Relaxed surfaces of Ba6HfCsRu4O18 (P-3m1)

Miller indices refer to the conventional cell with roughly a = 5.8 Å, c = 16.5 Å. A slab's termination, or an adsorbate's site, needn't be the most stable one. Unless it was free, the lattice is the bulk crystal's, which may come from another functional.

A (0001) slab (12 Ba, 2 Cs, 2 Hf, 36 O and 8 Ru atoms, net moment 2 μB), relaxed in r2SCAN+rVV10:
60
Lattice="5.7972 0 0 0 10.041 0 0 0 32.775" pbc="T T F"
Cs 0 0.042 8.409
O 0 1.74 10.542
O 2.899 6.761 10.524
O 1.51 9.167 10.477
O 4.287 9.167 10.477
O 1.387 4.144 10.583
O 4.41 4.144 10.583
Ba 0 6.608 10.757
Ba 2.899 1.752 10.864
Ru 2.899 8.359 11.407
Ru 0 3.349 11.479
Ba 2.899 5.042 12.694
Ba 0 10.019 12.678
O 1.346 2.56 12.913
O 4.451 2.56 12.913
O 0 4.897 12.9
O 1.565 7.604 12.856
O 4.232 7.604 12.856
O 2.899 9.91 12.866
Ru 0 3.343 14.147
Ru 2.899 8.372 14.118
Ba 2.899 1.67 15.035
Ba 0 6.697 15.023
O 0 1.708 15.235
O 1.418 4.173 15.23
O 4.379 4.173 15.23
O 2.899 6.729 15.213
O 1.476 9.184 15.213
O 4.322 9.184 15.213
Hf 2.899 5.026 16.389
Hf 0 10.036 16.386
O 1.48 0.848 17.545
O 4.317 0.848 17.545
O 2.899 3.312 17.54
O 1.423 5.878 17.562
O 4.374 5.878 17.562
O 0 8.333 17.562
Ba 0 3.35 17.74
Ba 2.899 8.365 17.752
Ru 2.899 1.677 18.628
Ru 0 6.689 18.657
O 2.899 0.123 19.875
O 1.553 2.46 19.862
O 4.244 2.46 19.862
O 0 5.151 19.909
O 1.334 7.458 19.919
O 4.464 7.458 19.919
Ba 2.899 5.043 20.097
Ba 0 10.02 20.081
Ru 2.899 1.671 21.296
Ru 0 6.702 21.368
Ba 0 3.268 21.911
Ba 2.899 8.454 22.018
O 1.512 0.877 22.192
O 4.286 0.877 22.192
O 2.899 3.281 22.233
O 1.388 5.894 22.298
O 4.409 5.894 22.298
O 0 8.3 22.251
Cs 2.899 4.979 24.366

A (10-10) slab (18 Ba, 3 Cs, 3 Hf, 54 O and 12 Ru atoms, net moment 3 μB), relaxed in r2SCAN+rVV10 with the first 50 atoms held:
90
Lattice="5.7972 0 0 0 16.395 0 0 0 33.115" pbc="T T F"
O 1.386 10.543 12.41
O 4.411 10.543 12.41
O 2.899 1.165 13.244
Ba 0 1.361 13.21
Ba 0 5.587 13.21
Ru 0 11.458 13.21
Ru 0 14.14 13.21
O 2.899 5.852 13.283
O 1.342 12.893 13.985
O 4.456 12.893 13.985
O 1.557 3.502 14.109
O 4.24 3.502 14.109
O 0 10.543 14.811
Ru 2.899 2.255 14.884
Ru 2.899 4.937 14.884
Ba 2.899 10.808 14.884
Ba 2.899 15.034 14.884
O 0 15.23 14.85
O 1.478 1.165 15.704
O 4.319 1.165 15.704
O 1.512 5.852 15.684
O 4.285 5.852 15.684
O 2.899 3.502 16.433
Hf 0 0 16.557
Ba 0 3.702 16.557
Cs 0 8.198 16.557
Ba 0 12.693 16.557
O 2.899 12.893 16.682
O 1.512 10.543 17.431
O 4.285 10.543 17.431
O 1.478 15.23 17.411
O 4.319 15.23 17.411
Ba 2.899 1.361 18.231
Ba 2.899 5.587 18.231
Ru 2.899 11.458 18.231
Ru 2.899 14.14 18.231
O 0 1.165 18.265
O 0 5.852 18.304
O 1.557 12.893 19.006
O 4.24 12.893 19.006
O 1.342 3.502 19.13
O 4.456 3.502 19.13
O 2.899 10.543 19.832
Ru 0 2.255 19.904
Ru 0 4.937 19.904
Ba 0 10.808 19.904
Ba 0 15.034 19.904
O 2.899 15.23 19.871
O 1.386 5.852 20.705
O 4.411 5.852 20.705
O 0 5.79 8.189
O 0 0.971 8.389
Ba 2.899 1.311 8.417
Ba 2.899 5.515 8.439
O 1.404 3.429 9.032
O 4.393 3.429 9.032
Ru 0 2.219 9.8
Ru 0 4.848 9.762
O 2.899 15.193 9.86
Ba 0 15.208 9.997
O 1.4 5.786 10.572
O 4.397 5.786 10.572
O 1.435 1.157 10.704
O 4.362 1.157 10.704
O 0 3.496 11.371
Cs 2.899 8.207 11.509
Hf 2.899 16.34 11.517
Ba 2.899 3.643 11.594
O 0 12.959 11.643
Ba 2.899 12.701 11.69
O 1.416 15.234 12.406
O 4.381 15.234 12.406
O 1.486 1.217 20.697
O 4.311 1.217 20.697
O 0 3.488 21.382
Ba 2.899 3.743 21.383
Hf 2.899 16.312 21.463
Ba 2.899 12.719 21.588
Cs 2.899 8.176 21.683
O 0 12.903 21.672
O 1.419 15.269 22.366
O 4.378 15.269 22.366
O 1.412 10.556 22.567
O 4.385 10.556 22.567
Ru 0 14.156 23.094
Ru 0 11.477 23.368
O 1.324 12.965 23.919
O 4.474 12.965 23.919
Ba 2.899 11.09 24.777
O 0 10.655 24.988

A (10-12) slab (18 Ba, 3 Cs, 3 Hf, 54 O and 12 Ru atoms, net moment 3 μB), relaxed in r2SCAN+rVV10 with the first 40 atoms held:
90
Lattice="5.7972 0 0 0 19.2254 0 0 0 29.5663" pbc="T T F"
Ba 0 17.138 12.435
O 1.386 5.913 12.471
O 4.411 5.913 12.471
Ba 0 11.073 12.645
O 0 14.083 12.566
Ba 2.899 14.268 12.64
O 2.899 11.257 12.719
O 1.512 0.202 12.814
O 4.285 0.202 12.814
Ba 2.899 8.202 12.85
O 0 8.308 13.06
Ru 0 6.275 13.632
O 0 4.659 14.519
Ru 0 14.156 14.534
O 1.342 15.624 14.525
O 4.456 15.624 14.525
Ba 2.899 4.846 14.719
O 1.42 12.798 14.664
O 4.377 12.798 14.664
Cs 0 1.746 14.783
Hf 2.899 11.359 14.783
Ba 2.899 17.872 14.847
O 1.42 9.92 14.903
O 4.377 9.92 14.903
O 1.342 7.094 15.042
O 4.456 7.094 15.042
Ru 0 8.562 15.033
O 0 18.06 15.047
Ru 0 16.444 15.935
O 0 14.411 16.506
Ba 2.899 14.516 16.717
O 1.512 3.291 16.753
O 4.285 3.291 16.753
O 2.899 11.461 16.847
Ba 2.899 8.45 16.927
Ba 0 11.646 16.921
O 0 8.635 17
Ba 0 5.58 17.131
O 1.386 16.806 17.095
O 4.411 16.806 17.095
O 1.431 8.502 8.302
O 4.367 8.502 8.302
Ba 0 10.699 8.666
O 2.899 10.897 8.81
Ru 2.899 8.88 9.289
O 2.899 7.298 10.288
O 1.585 18.229 10.302
O 4.212 18.229 10.302
Ba 0 7.487 10.425
O 1.486 15.406 10.443
O 4.311 15.406 10.443
Ru 2.899 16.748 10.377
Cs 2.899 4.496 10.536
O 1.414 12.539 10.572
O 4.383 12.539 10.572
Hf 0 14.043 10.637
Ba 0 0.961 10.668
O 1.565 9.775 10.738
O 4.232 9.775 10.738
Ru 2.899 11.25 10.697
O 2.899 1.531 10.776
Ru 2.899 19.105 11.605
O 2.899 17.027 12.266
O 2.899 5.615 17.357
Ru 2.899 3.623 17.969
O 2.899 1.919 18.728
Ba 0 2.362 18.695
Ru 2.899 11.517 18.823
O 1.523 12.928 18.826
O 4.274 12.928 18.826
O 1.492 10.145 18.931
O 4.305 10.145 18.931
Hf 0 8.73 19.104
Cs 2.899 18.153 19.056
O 1.458 7.266 19.152
O 4.339 7.266 19.152
Ba 0 15.151 19.172
O 1.5 4.401 19.342
O 4.297 4.401 19.342
O 2.899 15.336 19.341
Ru 2.899 5.875 19.36
Ru 2.899 13.723 20.295
O 2.899 11.655 20.799
Ba 0 11.88 20.925
Ba 0 5.91 20.992
Ba 2.899 8.877 20.99
O 0 8.821 21.115
O 2.899 6.174 21.209
O 1.454 14.093 21.316
O 4.344 14.093 21.316

A (10-11) slab (18 Ba, 3 Cs, 3 Hf, 54 O and 12 Ru atoms, net moment 3 μB), relaxed in r2SCAN+rVV10 with the first 34 atoms held:
90
Lattice="5.7972 0 0 2.8986 17.1465 0 0 0 30.3724" pbc="T T F"
Ba 5.797 13.395 12.556
O 2.899 13.592 12.581
Ba 5.797 3.382 12.99
O 2.899 3.614 13.138
O 1.557 1.126 13.24
O 4.24 1.126 13.24
Ba 2.899 10.667 13.471
O 5.797 10.821 13.648
Ru 5.797 16.852 13.615
O 4.411 8.355 13.676
O 7.183 8.355 13.676
O 4.377 15.57 14.08
O 7.217 15.57 14.08
Ru 2.899 2.271 14.4
Hf 2.899 14.206 14.555
Ru 5.797 8.996 14.709
O 4.377 12.843 15.03
O 7.217 12.843 15.03
O 1.512 2.911 15.433
O 4.285 2.911 15.433
O 2.899 0.445 15.461
Ru 5.797 11.56 15.495
Ba 5.797 0.6 15.639
O 4.456 10.141 15.87
O 7.139 10.141 15.87
O 5.797 7.652 15.972
Ba 2.899 7.884 16.119
O 2.899 14.82 16.528
Ba 5.797 15.018 16.553
Cs 5.797 4.898 16.955
Ba 2.899 11.925 17.357
O 5.797 12.122 17.382
Ba 2.899 1.912 17.791
O 5.797 2.144 17.938
O 5.797 5.046 8.237
Ba 2.899 4.679 8.315
O 1.322 2.536 8.514
O 4.475 2.536 8.514
Ba 5.797 11.996 8.82
O 2.899 12.238 8.892
Ru 5.797 1.168 8.976
O 4.364 9.782 9.001
O 7.231 9.782 9.001
O 4.308 17.026 9.333
O 7.287 17.026 9.333
Ru 5.797 3.758 9.504
Ru 2.899 10.397 9.865
Hf 5.797 15.743 9.861
O 4.383 14.281 10.178
O 7.211 14.281 10.178
O 1.403 4.405 10.555
O 4.394 4.405 10.555
Ru 2.899 13.054 10.622
O 5.797 1.883 10.722
Ba 2.899 2.048 10.82
O 4.225 11.641 11.033
O 7.369 11.641 11.033
O 2.899 9.135 11.227
Ba 5.797 9.229 11.298
O 5.797 16.279 11.709
Ba 2.899 16.413 11.776
Cs 2.899 6.368 12.135
O 4.258 16.832 18.093
O 7.336 16.832 18.093
Ba 5.797 9.269 18.226
Ru 2.899 15.409 18.412
O 2.899 9.307 18.508
O 1.508 6.895 18.569
O 4.289 6.895 18.569
O 4.319 14.121 18.859
O 7.275 14.121 18.859
Ru 5.797 0.836 19.264
Hf 5.797 12.782 19.384
Ru 2.899 7.55 19.633
O 4.339 11.388 19.807
O 7.256 11.388 19.807
O 1.439 1.491 20.226
O 4.358 1.491 20.226
O 2.899 16.103 20.276
Ba 5.797 16.268 20.278
Ru 2.899 10.092 20.374
Ba 5.797 6.547 20.649
O 1.501 8.667 20.747
O 4.296 8.667 20.747
O 2.899 6.105 20.83
Ba 2.899 13.411 21.147
O 5.797 13.417 21.3
Cs 2.899 3.332 21.654
Ba 5.797 10.537 21.915
O 2.899 10.869 22.082

A (10-12) slab (18 Ba, 3 Cs, 3 Hf, 54 O and 12 Ru atoms, net moment 3 μB), relaxed in r2SCAN+rVV10:
90
Lattice="5.7972 0 0 0 19.2254 0 0 0 29.5663" pbc="T T F"
O 1.462 8.586 8.264
O 4.335 8.586 8.264
O 0 13.492 8.494
Ba 2.899 13.68 8.587
Ba 0 10.812 8.662
O 2.899 11.06 8.8
Ru 2.899 8.965 9.285
O 2.899 7.36 10.242
O 1.547 15.384 10.316
O 4.25 15.384 10.316
O 1.569 18.267 10.286
O 4.228 18.267 10.286
Ba 0 7.535 10.398
Hf 0 14.025 10.383
Ru 2.899 16.825 10.363
Cs 2.899 4.521 10.485
Ba 0 1.012 10.712
O 1.5 12.574 10.733
O 4.297 12.574 10.733
O 2.899 1.538 10.767
O 1.536 9.775 10.754
O 4.262 9.775 10.754
Ru 2.899 11.193 10.781
Ru 2.899 19.114 11.597
O 2.899 17.023 12.274
O 1.389 5.854 12.441
O 4.408 5.854 12.441
Ba 0 17.065 12.41
O 0 14.155 12.581
Ba 2.899 14.232 12.646
Ba 0 11.114 12.669
O 2.899 11.197 12.745
O 1.502 0.241 12.785
O 4.296 0.241 12.785
Ba 2.899 8.202 12.834
O 0 8.287 13.06
Ru 0 6.241 13.604
O 0 4.645 14.525
Ru 0 14.172 14.523
O 1.419 12.804 14.642
O 4.378 12.804 14.642
O 1.336 15.648 14.559
O 4.461 15.648 14.559
Ba 2.899 4.823 14.727
Cs 0 1.746 14.783
Hf 2.899 11.359 14.783
Ba 2.899 17.896 14.839
O 1.419 9.914 14.925
O 4.378 9.914 14.925
O 1.336 7.07 15.007
O 4.461 7.07 15.007
Ru 0 8.547 15.043
O 0 18.074 15.042
Ru 0 16.477 15.963
O 0 14.431 16.507
Ba 2.899 14.516 16.732
O 1.502 3.252 16.781
O 4.296 3.252 16.781
O 2.899 11.522 16.821
Ba 2.899 8.487 16.921
Ba 0 11.604 16.897
O 0 8.563 16.986
O 1.389 16.864 17.125
O 4.408 16.864 17.125
Ba 0 5.654 17.156
O 2.899 5.695 17.293
Ru 2.899 3.604 17.969
O 2.899 1.955 18.799
O 1.5 10.145 18.833
O 4.297 10.145 18.833
Ru 2.899 11.525 18.786
O 1.536 12.943 18.813
O 4.262 12.943 18.813
Ba 0 2.481 18.854
Cs 2.899 18.197 19.081
Ru 2.899 5.893 19.203
Hf 0 8.693 19.183
Ba 0 15.183 19.169
O 1.569 4.452 19.28
O 4.228 4.452 19.28
O 1.547 7.335 19.251
O 4.25 7.335 19.251
O 2.899 15.359 19.324
Ru 2.899 13.753 20.282
O 2.899 11.659 20.767
Ba 0 11.907 20.905
Ba 2.899 9.039 20.98
O 0 9.226 21.073
O 1.462 14.132 21.303
O 4.335 14.132 21.303

A (11-20) slab (24 Ba, 4 Cs, 4 Hf, 72 O and 16 Ru atoms, net moment 4 μB), relaxed in r2SCAN+rVV10:
120
Lattice="10.041 0 0 0 16.395 0 0 0 28.0325" pbc="T T F"
O 7.59 3.581 8.5
O 5.894 6.031 8.491
O 4.147 10.364 8.491
O 2.451 12.814 8.5
O 0.961 1.424 8.562
O 9.08 14.971 8.562
Cs 0 8.198 9.439
Hf 0 0 9.494
O 5.171 3.463 9.613
Ru 6.783 5.01 9.647
Ru 3.258 11.385 9.647
O 4.87 12.932 9.613
O 8.263 1.141 9.745
Ba 9.957 3.554 9.686
Ba 0.084 12.841 9.686
O 1.778 15.254 9.745
Ba 3.213 1.342 9.753
Ru 6.777 2.383 9.766
Ru 3.264 14.012 9.766
Ba 6.828 15.053 9.753
Ba 3.663 5.692 9.891
O 8.346 5.906 9.92
O 1.695 10.489 9.92
Ba 6.378 10.703 9.891
O 1.073 5.858 10.886
O 8.968 10.537 10.886
O 5.832 1.134 11.002
O 4.209 15.261 11.002
O 7.51 3.446 11.139
O 2.451 3.477 11.129
O 2.531 12.949 11.139
O 7.59 12.918 11.129
O 5.908 5.762 11.171
O 4.133 10.633 11.171
O 0.813 1.111 11.288
O 9.228 15.284 11.288
Ru 1.666 4.958 12.407
Ru 8.375 11.437 12.407
Hf 5.02 0 12.528
O 0.104 3.57 12.478
O 3.311 5.838 12.491
O 6.73 10.557 12.491
O 9.937 12.825 12.478
O 3.3 1.149 12.568
Ba 8.388 1.282 12.613
Ru 1.645 2.261 12.555
Ru 8.396 14.134 12.555
Ba 1.653 15.114 12.613
O 6.741 15.246 12.568
Ba 5.029 3.657 12.654
Ba 8.303 5.618 12.658
Cs 5.02 8.198 12.678
Ba 1.738 10.777 12.658
Ba 5.012 12.738 12.654
O 0.835 5.948 13.728
O 9.206 10.447 13.728
O 2.41 3.574 13.836
O 7.631 12.821 13.836
O 5.85 1.224 13.97
O 4.191 15.171 13.97
O 0.83 1.224 14.062
O 9.211 15.171 14.062
O 7.43 3.574 14.197
O 2.611 12.821 14.197
O 5.855 5.948 14.304
O 4.186 10.447 14.304
Ba 3.367 1.282 15.419
Ba 0.008 3.657 15.378
Ba 3.283 5.618 15.375
Cs 0 8.198 15.355
Ba 6.758 10.777 15.375
Ba 10.033 12.738 15.378
Ba 6.674 15.114 15.419
Hf 0 0 15.504
O 8.321 1.149 15.464
Ru 6.665 2.261 15.477
O 8.332 5.838 15.541
O 1.709 10.557 15.541
Ru 3.376 14.134 15.477
O 1.72 15.246 15.464
O 5.125 3.57 15.555
Ru 6.686 4.958 15.626
Ru 3.355 11.437 15.626
O 4.916 12.825 15.555
O 5.833 1.111 16.744
O 4.208 15.284 16.744
O 2.49 3.446 16.894
O 7.472 3.477 16.903
O 0.888 5.762 16.861
O 9.153 10.633 16.861
O 2.569 12.918 16.903
O 7.551 12.949 16.894
O 0.811 1.134 17.03
O 9.23 15.261 17.03
O 6.094 5.858 17.146
O 3.947 10.537 17.146
Ba 8.683 5.692 18.141
O 3.325 5.906 18.113
O 6.716 10.489 18.113
Ba 1.358 10.703 18.141
O 3.242 1.141 18.288
Ba 8.233 1.342 18.279
Ru 1.757 2.383 18.266
Ba 4.937 3.554 18.347
Ba 5.104 12.841 18.347
Ru 8.284 14.012 18.266
Ba 1.808 15.053 18.279
O 6.799 15.254 18.288
O 0.15 3.463 18.42
Ru 1.762 5.01 18.385
Ru 8.279 11.385 18.385
O 9.891 12.932 18.42
Hf 5.02 0 18.538
Cs 5.02 8.198 18.594
O 5.981 1.424 19.471
O 2.57 3.581 19.533
O 0.874 6.031 19.542
O 9.167 10.364 19.542
O 7.471 12.814 19.533
O 4.06 14.971 19.471

A (20-23) slab (30 Ba, 5 Cs, 5 Hf, 90 O and 20 Ru atoms, net moment 5 μB), relaxed in r2SCAN+rVV10 with the first 63 atoms held:
150
Lattice="5.7972 0 0 2.8986 36.0837 0 0 0 29.6784" pbc="T T F"
Ru 2.899 0.994 12.66
O 5.797 25.208 12.653
Ru 5.797 29.145 12.7
O 1.386 7.121 12.752
O 4.411 7.121 12.752
Ba 2.899 25.418 12.83
Ba 2.899 9.439 12.856
O 4.456 27.688 12.883
O 7.139 27.688 12.883
O 5.797 9.568 13.053
Cs 5.797 22.348 13.261
O 5.797 35.127 13.469
O 4.456 17.007 13.639
O 7.139 17.007 13.639
Ba 2.899 19.277 13.692
Ba 2.899 35.257 13.666
O 1.512 1.491 13.77
O 4.285 1.491 13.77
Ru 5.797 15.55 13.822
Ru 5.797 7.618 13.861
O 5.797 19.487 13.869
O 1.42 14.218 14.112
O 4.377 14.218 14.112
O 2.899 32.239 14.158
Ba 5.797 32.431 14.209
Hf 2.899 12.803 14.401
Ba 2.899 29.259 14.594
O 5.797 29.451 14.645
O 1.42 11.388 14.691
O 4.377 11.388 14.691
O 5.797 6.118 14.934
Ru 5.797 17.988 14.942
Ru 5.797 10.055 14.981
O 4.285 24.115 15.033
O 7.309 24.115 15.033
Ba 2.899 6.329 15.111
Ba 5.797 26.433 15.137
O 1.342 8.598 15.164
O 4.456 8.598 15.164
O 2.899 26.562 15.334
Cs 5.797 3.258 15.542
O 5.797 16.037 15.75
Ba 2.899 16.167 15.947
O 4.24 34.001 15.92
O 7.354 34.001 15.92
Ba 2.899 0.188 15.973
O 5.797 0.398 16.15
O 4.411 18.485 16.051
O 7.183 18.485 16.051
Ru 2.899 24.612 16.143
Ru 2.899 32.544 16.103
O 2.899 13.149 16.439
O 4.319 31.212 16.393
O 7.276 31.212 16.393
Ba 5.797 13.341 16.49
Hf 5.797 29.797 16.683
Ba 2.899 10.169 16.875
O 5.797 10.361 16.926
O 4.319 28.382 16.972
O 7.276 28.382 16.972
O 2.899 23.112 17.215
Ru 2.899 34.982 17.223
Ru 2.899 27.049 17.262
O 1.43 9.18 8.312
O 4.367 9.18 8.312
Ba 5.797 11.409 8.407
O 2.899 11.616 8.512
Cs 2.899 24.535 8.793
O 1.591 19.101 9.133
O 4.206 19.101 9.133
Ru 2.899 9.678 9.247
Ba 5.797 21.089 9.232
O 2.899 21.688 9.223
Ru 2.899 17.642 9.404
O 1.485 16.319 9.633
O 4.312 16.319 9.633
O 1.414 13.474 10.042
O 4.383 13.474 10.042
Hf 5.797 14.972 9.954
Ru 2.899 12.214 10.336
Ru 2.899 20.171 10.296
O 2.899 8.229 10.431
Ba 5.797 8.43 10.534
O 4.338 26.161 10.507
O 7.257 26.161 10.507
O 1.568 10.753 10.574
O 4.229 10.753 10.574
Ba 2.899 28.459 10.791
O 5.797 28.595 10.83
Cs 2.899 5.451 11.028
O 2.899 18.194 11.235
Ba 5.797 18.239 11.362
O 4.304 20.678 11.417
O 7.29 20.678 11.417
Ba 5.797 1.925 11.514
Ru 5.797 26.675 11.524
O 4.469 36.016 11.479
O 7.126 36.016 11.479
O 2.899 2.511 11.585
Ru 5.797 34.553 11.658
O 5.797 15.225 11.862
Ba 2.899 15.379 11.939
O 4.371 33.242 11.857
O 7.223 33.242 11.857
Ba 5.797 12.259 12.309
O 2.899 12.528 12.33
Hf 2.899 31.938 12.251
O 4.308 30.413 12.396
O 7.287 30.413 12.396
Ba 5.797 23.496 17.122
O 1.504 5.038 17.397
O 4.294 5.038 17.397
Ba 5.797 7.401 17.397
O 4.302 25.591 17.406
O 7.292 25.591 17.406
O 2.899 7.457 17.632
Cs 2.899 20.071 17.813
O 2.899 32.958 18.013
Ba 5.797 33.22 18.113
O 1.524 14.86 18.224
O 4.273 14.86 18.224
O 4.341 35.449 18.215
O 7.253 35.449 18.215
Ba 5.797 17.103 18.305
Ru 2.899 13.457 18.39
Ru 2.899 5.551 18.53
O 2.899 17.319 18.452
Ba 2.899 30.206 18.577
O 1.489 12.108 18.661
O 4.308 12.108 18.661
O 5.797 30.098 18.693
Ba 5.797 27.283 18.947
Hf 5.797 10.735 19.007
O 2.899 27.52 19.087
O 1.465 9.286 19.23
O 4.332 9.286 19.23
Ba 5.797 4.279 19.412
O 2.899 4.045 19.556
Ru 2.899 7.939 19.598
Ru 2.899 15.827 19.588
O 1.494 6.529 19.783
O 4.304 6.529 19.783
O 2.899 13.836 20.334
Ba 5.797 14.075 20.436
O 1.453 16.316 20.559
O 4.344 16.316 20.559
Ba 2.899 11.112 20.867
O 5.797 11.067 20.99
Ba 5.797 8.169 21.248
O 2.899 8.474 21.403

A (20-21) slab (30 Ba, 5 Cs, 5 Hf, 90 O and 20 Ru atoms, net moment 5 μB), relaxed in r2SCAN+rVV10 with the first 89 atoms held:
150
Lattice="5.7972 0 0 2.8986 33.1721 0 0 0 31.8706" pbc="T T F"
O 2.899 0.133 12.517
Ba 5.797 0.332 12.513
O 4.377 16.727 12.467
O 7.217 16.727 12.467
O 4.24 28.58 12.543
O 7.354 28.58 12.543
Ba 2.899 11.787 12.574
O 5.797 11.965 12.727
O 2.899 26.132 13.004
O 1.386 9.53 13.112
O 4.411 9.53 13.112
Hf 2.899 15.446 13.134
Ba 5.797 26.383 13.116
Ba 5.797 4.51 13.153
O 4.411 21.363 13.157
O 7.183 21.363 13.157
O 2.899 4.761 13.265
O 5.797 18.927 13.541
O 1.557 2.313 13.726
O 4.24 2.313 13.726
Ba 2.899 19.106 13.694
O 1.42 14.166 13.802
O 4.377 14.166 13.802
Ba 5.797 30.56 13.755
O 2.899 30.759 13.752
Ru 5.797 10.313 14.041
Ru 2.899 0.962 14.303
Ru 5.797 12.964 14.447
Cs 2.899 23.549 14.375
Ru 2.899 3.614 14.708
O 4.377 32.933 14.948
O 7.217 32.933 14.948
O 1.342 11.614 15.024
O 4.456 11.614 15.024
O 2.899 16.339 14.998
Ba 5.797 16.538 14.994
Ba 2.899 27.993 15.055
O 5.797 28.172 15.208
O 5.797 9.166 15.485
O 1.512 4.397 15.638
O 4.285 4.397 15.638
Ba 2.899 9.417 15.597
Ba 5.797 20.716 15.634
O 4.411 25.736 15.593
O 7.183 25.736 15.593
Hf 2.899 31.652 15.615
O 2.899 20.967 15.746
O 2.899 1.961 16.023
Ba 5.797 2.14 16.176
Ba 2.899 13.594 16.237
O 5.797 13.793 16.233
O 4.24 18.519 16.207
O 7.354 18.519 16.207
O 4.377 30.372 16.283
O 7.217 30.372 16.283
Ru 5.797 26.519 16.522
Ru 2.899 17.169 16.784
Cs 5.797 6.583 16.856
Ru 5.797 29.17 16.928
Ru 2.899 19.82 17.19
O 1.478 15.967 17.429
O 4.319 15.967 17.429
Ba 5.797 11.027 17.537
O 4.456 27.82 17.505
O 7.139 27.82 17.505
O 2.899 32.546 17.479
Ba 5.797 32.745 17.476
O 2.899 11.206 17.69
O 5.797 25.372 17.966
Ba 2.899 3.75 18.115
O 1.512 8.77 18.074
O 4.285 8.77 18.074
Hf 5.797 14.686 18.097
O 4.285 20.603 18.119
O 7.309 20.603 18.119
Ba 2.899 25.623 18.078
O 5.797 4.001 18.227
O 2.899 18.167 18.504
O 1.342 1.553 18.688
O 4.456 1.553 18.688
Ba 5.797 18.346 18.657
Ba 2.899 29.801 18.718
O 5.797 29.999 18.714
O 1.478 13.406 18.764
O 4.319 13.406 18.764
Ru 2.899 9.553 19.004
Ru 5.797 0.203 19.265
Cs 5.797 22.79 19.337
Ru 2.899 12.204 19.41
O 5.797 5.444 8.154
Ba 2.899 4.976 8.292
O 1.323 2.997 8.858
O 4.474 2.997 8.858
Ru 5.797 1.694 9.493
Ru 5.797 4.384 9.63
O 1.42 0.488 10.046
O 4.377 0.488 10.046
Ba 5.797 28.666 10.255
O 2.899 28.904 10.303
O 1.412 5.172 10.562
O 4.385 5.172 10.562
O 5.797 21.75 10.749
O 4.36 26.508 10.719
O 7.234 26.508 10.719
Hf 5.797 32.482 10.771
Ba 2.899 21.369 10.876
O 5.797 2.717 11.09
Ba 2.899 2.878 11.196
O 4.479 19.27 11.329
O 7.115 19.27 11.329
O 4.385 31.076 11.302
O 7.21 31.076 11.302
Ru 2.899 27.216 11.506
Cs 2.899 7.377 11.806
Ru 5.797 17.947 11.935
Ru 2.899 29.93 11.919
Ru 5.797 20.613 12.157
Ru 5.797 2.871 19.707
Ba 2.899 15.582 19.793
O 5.797 15.584 19.933
O 4.317 32.179 19.903
O 7.277 32.179 19.903
O 1.498 10.815 19.961
O 4.299 10.815 19.961
Ba 5.797 27.294 19.968
Ba 5.797 8.719 20.223
O 2.899 27.415 20.218
O 2.899 8.285 20.395
O 1.443 3.655 20.565
O 4.354 3.655 20.565
Hf 5.797 30.933 20.606
O 4.298 25.028 20.654
O 7.296 25.028 20.654
Ba 5.797 12.85 20.942
O 5.797 1.176 21.001
Ba 2.899 1.328 20.963
O 2.899 13.157 21.038
O 4.335 29.627 21.233
O 7.259 29.627 21.233
Ru 2.899 25.83 21.602
Cs 2.899 5.691 21.701
Ru 2.899 28.433 21.964
Ba 2.899 31.822 22.278
O 5.797 31.848 22.41
O 4.303 27.117 22.54
O 7.291 27.117 22.54
Ba 5.797 24.965 22.798
O 2.899 24.654 23.008
Ba 5.797 29.107 23.461
O 2.899 29.456 23.548

A (10-10) slab (18 Ba, 3 Cs, 3 Hf, 54 O and 12 Ru atoms, net moment 3 μB), relaxed in r2SCAN+rVV10:
90
Lattice="5.7972 0 0 0 16.395 0 0 0 33.115" pbc="T T F"
O 0 1.065 8.224
O 0 5.734 8.166
Ba 2.899 1.422 8.34
Ba 2.899 5.506 8.43
O 1.397 3.385 9.027
O 4.4 3.385 9.027
Ru 0 2.084 9.736
Ru 0 4.783 9.737
O 1.5 1.04 10.581
O 4.297 1.04 10.581
O 1.399 5.733 10.551
O 4.398 5.733 10.551
O 0 3.397 11.336
Cs 2.899 8.167 11.489
Ba 2.899 3.643 11.552
Hf 2.899 0.047 11.683
O 0 12.813 11.737
Ba 2.899 12.61 11.792
O 1.48 15.145 12.356
O 4.317 15.145 12.356
O 1.462 10.471 12.543
O 4.335 10.471 12.543
Ba 0 5.537 13.095
Ru 0 14.125 13.148
O 2.899 1.16 13.243
Ba 0 1.364 13.196
O 2.899 5.831 13.211
Ru 0 11.363 13.217
O 1.33 12.88 13.965
O 4.468 12.88 13.965
O 1.55 3.504 14.071
O 4.247 3.504 14.071
Ru 2.899 4.935 14.834
O 0 15.275 14.789
Ru 2.899 2.309 14.915
O 0 10.548 14.882
Ba 2.899 15.004 14.924
Ba 2.899 10.718 14.981
O 1.517 5.881 15.6
O 4.281 5.881 15.6
O 1.479 1.195 15.741
O 4.318 1.195 15.741
O 2.899 3.575 16.456
Ba 0 3.724 16.544
Hf 0 0 16.557
Cs 0 8.198 16.557
Ba 0 12.671 16.571
O 2.899 12.82 16.659
O 1.479 15.2 17.374
O 4.318 15.2 17.374
O 1.517 10.514 17.515
O 4.281 10.514 17.515
Ba 2.899 5.677 18.134
Ba 2.899 1.391 18.191
O 0 5.847 18.233
Ru 2.899 14.086 18.2
O 0 1.12 18.326
Ru 2.899 11.46 18.281
O 1.55 12.891 19.044
O 4.247 12.891 19.044
O 1.33 3.515 19.15
O 4.468 3.515 19.15
Ru 0 5.032 19.898
O 2.899 10.564 19.904
Ba 0 15.031 19.919
O 2.899 15.235 19.872
Ru 0 2.27 19.967
Ba 0 10.858 20.02
O 1.462 5.924 20.572
O 4.335 5.924 20.572
O 1.48 1.25 20.759
O 4.317 1.25 20.759
Ba 2.899 3.785 21.323
O 0 3.582 21.378
Hf 2.899 16.348 21.432
Cs 2.899 8.228 21.626
Ba 2.899 12.752 21.563
O 0 12.998 21.779
O 1.5 15.355 22.534
O 4.297 15.355 22.534
O 1.399 10.662 22.564
O 4.398 10.662 22.564
Ru 0 11.612 23.378
Ru 0 14.311 23.379
O 1.397 13.01 24.088
O 4.4 13.01 24.088
Ba 2.899 10.889 24.685
Ba 2.899 14.973 24.775
O 0 10.661 24.949
O 0 15.33 24.891
